Relaxed crystal structures

Tl2Ba2GeSe5 (Immm), relaxed in r2SCAN:
{"group": "Immm", "cell": {"a": 5.072, "b": 9.064, "c": 13.974}, "sites": [["Tl", "4g", 0, 0.3172, 0], ["Ba", "4i", 0, 0, 0.2316], ["Ge", "2b", 0, 0.5, 0.5], ["Se", "2a", 0, 0, 0], ["Se", "8l", 0, 0.299, 0.3646]]}

Tl2Ba2GeSe5 (I4/mcm), relaxed in r2SCAN:
{"group": "I4/mcm", "cell": {"a": 8.482, "c": 34.276}, "sites": [["Se", "4c", 0, 0, 0], ["Ba", "8h", 0.3409, 0.8409, 0], ["Se", "16l", 0.1487, 0.6487, 0.0657], ["Ge", "8g", 0, 0.5, 0.1107], ["Ba", "8f", 0, 0, 0.1031], ["Se", "16l", 0.3418, 0.8418, 0.1512], ["Tl", "16l", 0.1559, 0.6559, 0.2123], ["Se", "4a", 0, 0, 0.25]]}

Tl2Ba2GeSe5 (P-1), relaxed in r2SCAN:
{"group": "P-1", "cell": {"a": 9.039, "b": 7.18, "c": 20.176, "alpha": 99.68, "beta": 96.23, "gamma": 90.01}, "sites": [["Ge", "2i", 0.1805, 0.3661, 0.2502], ["Se", "2i", 0.42, 0.3906, 0.3134], ["Se", "2i", 0.9817, 0.3943, 0.3192], ["Se", "2i", 0.1604, 0.0801, 0.1731], ["Se", "2i", 0.1612, 0.5876, 0.1763], ["Ba", "2i", 0.4001, 0.2993, 0.0932], ["Ba", "2i", 0.8948, 0.2926, 0.08], ["Ge", "2i", 0.6531, 0.7975, 0.0997], ["Se", "2i", 0.4119, 0.7676, 0.0411], ["Se", "2i", 0.8591, 0.7629, 0.0352], ["Se", "2i", 0.6767, 0.5768, 0.1741], ["Se", "2i", 0.6766, 0.0921, 0.1713], ["Ba", "2i", 0.4372, 0.8784, 0.2571], ["Ba", "2i", 0.939, 0.8795, 0.2612], ["Se", "2i", 0.2205, 0.9346, 0.3795], ["Se", "2i", 0.7163, 0.9606, 0.3815], ["Tl", "2i", 0.2334, 0.5806, 0.4296], ["Tl", "2i", 0.718, 0.5707, 0.4002], ["Tl", "2i", 0.4726, 0.1822, 0.4479], ["Tl", "2i", 0.9987, 0.1798, 0.4489]]}

Tl2Ba2GeSe5 (P21), relaxed in r2SCAN:
{"group": "P2_1", "cell": {"a": 9.254, "b": 7.417, "c": 10.454, "beta": 102.04}, "sites": [["Tl", "2a", 0.187, 0, 0.4346], ["Tl", "2a", 0.2189, 0.4719, 0.4682], ["Ba", "2a", 0.0214, 0.2831, 0.1144], ["Ba", "2a", 0.4397, 0.8092, 0.828], ["Ge", "2a", 0.2906, 0.7302, 0.1647], ["Se", "2a", 0.0553, 0.7134, 0.2198], ["Se", "2a", 0.1197, 0.7539, 0.6285], ["Se", "2a", 0.2732, 0.515, 0.9927], ["Se", "2a", 0.29, 0.0128, 0.0559], ["Se", "2a", 0.4867, 0.6779, 0.3397]]}

Tl2Ba2GeSe5 (P21), relaxed in r2SCAN:
{"group": "P2_1", "cell": {"a": 9.802, "b": 6.962, "c": 11.021, "beta": 111.27}, "sites": [["Ge", "2a", 0.2893, 0.25, 0.1233], ["Se", "2a", 0.5444, 0.2448, 0.2326], ["Se", "2a", 0.1782, 0.223, 0.2782], ["Se", "2a", 0.23, 0.9913, -0.0218], ["Se", "2a", 0.2314, 0.5309, 0.0023], ["Ba", "2a", 0.5526, 0.7714, 0.1266], ["Tl", "2a", 0.0552, 0.7714, 0.1701], ["Ba", "2a", 0.8879, 0.2858, 0.3349], ["Se", "2a", 0.8557, 0.7745, 0.3826], ["Tl", "2a", 0.3977, 0.2691, 0.5275]]}

Tl2Ba2GeSe5 (P-1), relaxed in r2SCAN:
{"group": "P-1", "cell": {"a": 9.091, "b": 7.163, "c": 39.659, "alpha": 90.09, "beta": 96.47, "gamma": 90.01}, "sites": [["Ba", "2i", 0.4037, 0.2503, 0.0483], ["Ba", "2i", 0.8908, 0.2502, 0.0383], ["Ge", "2i", 0.6594, 0.7504, 0.0495], ["Se", "2i", 0.4167, 0.7501, 0.0213], ["Se", "2i", 0.856, 0.7503, 0.0154], ["Se", "2i", 0.6849, 0.4943, 0.0865], ["Se", "2i", 0.6849, 0.0071, 0.0865], ["Ba", "2i", 0.4316, 0.7508, 0.1241], ["Ba", "2i", 0.9427, 0.7511, 0.1338], ["Ge", "2i", 0.1747, 0.251, 0.1225], ["Se", "2i", 0.4184, 0.251, 0.1504], ["Se", "2i", 0.976, 0.2514, 0.1563], ["Se", "2i", 0.1494, 0.5076, 0.0856], ["Se", "2i", 0.1494, 0.9938, 0.0856], ["Ge", "2i", 0.0161, 0.2513, 0.2972], ["Se", "2i", 0.2569, 0.2509, 0.3281], ["Se", "2i", 0.818, 0.2519, 0.3317], ["Se", "2i", 0.9956, 0.9989, 0.2591], ["Se", "2i", 0.9962, 0.5062, 0.2597], ["Ba", "2i", 0.2371, 0.2539, 0.2192], ["Ba", "2i", 0.7289, 0.2542, 0.212], ["Ge", "2i", 0.4889, 0.7523, 0.2219], ["Se", "2i", 0.249, 0.7506, 0.1925], ["Se", "2i", 0.6904, 0.75, 0.189], ["Se", "2i", 0.5131, 0.4952, 0.259], ["Se", "2i", 0.5132, 0.0117, 0.2584], ["Ba", "2i", 0.2724, 0.7555, 0.3006], ["Ba", "2i", 0.7758, 0.7546, 0.3029], ["Se", "2i", 0.0577, 0.7693, 0.3626], ["Se", "2i", 0.5515, 0.7778, 0.3626], ["Tl", "2i", 0.0706, 0.387, 0.3859], ["Tl", "2i", 0.5564, 0.3842, 0.3746], ["Tl", "2i", 0.3145, 0.9756, 0.396], ["Tl", "2i", 0.8291, 0.9682, 0.3968], ["Tl", "2i", 0.3578, 0.5504, 0.4514], ["Tl", "2i", 0.8471, 0.5496, 0.4522], ["Tl", "2i", 0.6057, 0.1333, 0.4621], ["Tl", "2i", 0.1059, 0.1255, 0.4648], ["Se", "2i", 0.3817, 0.2522, 0.5102], ["Se", "2i", 0.8763, 0.2722, 0.5114]]}

Tl2Ba2GeSe5 (I4/m), relaxed in r2SCAN:
{"group": "I4/m", "cell": {"a": 8.749, "c": 32.899}, "sites": [["Tl", "16i", 0.1051, 0.3154, 0.2143], ["Ba", "4e", 0, 0, 0.1075], ["Ba", "4e", 0, 0, 0.3978], ["Ba", "8h", 0.1592, 0.6626, 0], ["Ge", "8g", 0, 0.5, 0.1123], ["Se", "2a", 0, 0, 0], ["Se", "2b", 0, 0, 0.5], ["Se", "4e", 0, 0, 0.2151], ["Se", "16i", 0.142, 0.3345, 0.3459], ["Se", "16i", 0.1421, 0.35, 0.0664]]}

Tl2Ba2GeSe5 (P21), relaxed in r2SCAN:
{"group": "P2_1", "cell": {"a": 9.019, "b": 7.159, "c": 20.077, "beta": 96.36}, "sites": [["Ge", "2a", 0.1813, 0.248, 0.2487], ["Se", "2a", 0.4237, 0.2459, 0.3095], ["Se", "2a", 0.9795, 0.2465, 0.3158], ["Se", "2a", 0.1611, 0.9968, 0.1729], ["Se", "2a", 0.1616, 0.5034, 0.1747], ["Ba", "2a", 0.4003, 0.2524, 0.0925], ["Ba", "2a", 0.8948, 0.2529, 0.0794], ["Ge", "2a", 0.6534, 0.7498, 0.0988], ["Se", "2a", 0.4115, 0.7469, 0.0406], ["Se", "2a", 0.8596, 0.7475, 0.0348], ["Se", "2a", 0.6773, 0.493, 0.1722], ["Se", "2a", 0.677, 0.0095, 0.1705], ["Ba", "2a", 0.4373, 0.7537, 0.2555], ["Ba", "2a", 0.9403, 0.7531, 0.2596], ["Se", "2a", 0.2215, 0.7609, 0.3794], ["Se", "2a", 0.7163, 0.7788, 0.3768], ["Tl", "2a", 0.2346, 0.3746, 0.4255], ["Tl", "2a", 0.7215, 0.3877, 0.4052], ["Tl", "2a", 0.4768, 0.9782, 0.4432], ["Tl", "2a", 0.9954, 0.9733, 0.4447]]}

Ba3GeSe5 (I4/mcm), relaxed in r2SCAN:
{"group": "I4/mcm", "cell": {"a": 8.784, "c": 14.501}, "sites": [["Se", "4c", 0, 0, 0], ["Ba", "8h", 0.3385, 0.8385, 0], ["Ba", "4a", 0, 0, 0.25], ["Ge", "4b", 0, 0.5, 0.25], ["Se", "16l", 0.1471, 0.6471, 0.1501]]}

Tl2Ba2GeSe5 (P-1), relaxed in r2SCAN+rVV10:
{"group": "P-1", "cell": {"a": 9, "b": 7.094, "c": 19.787, "alpha": 99.83, "beta": 96.35, "gamma": 90.03}, "sites": [["Ge", "2i", 0.1793, 0.3668, 0.2501], ["Se", "2i", 0.421, 0.3934, 0.3139], ["Se", "2i", 0.9799, 0.3971, 0.3206], ["Se", "2i", 0.1589, 0.0762, 0.1725], ["Se", "2i", 0.1595, 0.5899, 0.175], ["Ba", "2i", 0.4001, 0.2981, 0.094], ["Ba", "2i", 0.8935, 0.2905, 0.0791], ["Ge", "2i", 0.6539, 0.7988, 0.1016], ["Se", "2i", 0.4108, 0.7689, 0.0422], ["Se", "2i", 0.8603, 0.765, 0.0361], ["Se", "2i", 0.6776, 0.575, 0.1769], ["Se", "2i", 0.6775, 0.0965, 0.1747], ["Ba", "2i", 0.4375, 0.8785, 0.2591], ["Ba", "2i", 0.9394, 0.8801, 0.2641], ["Se", "2i", 0.2218, 0.9396, 0.3829], ["Se", "2i", 0.7172, 0.9685, 0.3862], ["Tl", "2i", 0.2342, 0.5804, 0.4318], ["Tl", "2i", 0.7174, 0.5694, 0.4013], ["Tl", "2i", 0.4728, 0.1906, 0.4527], ["Tl", "2i", 1.0017, 0.1886, 0.4539]]}
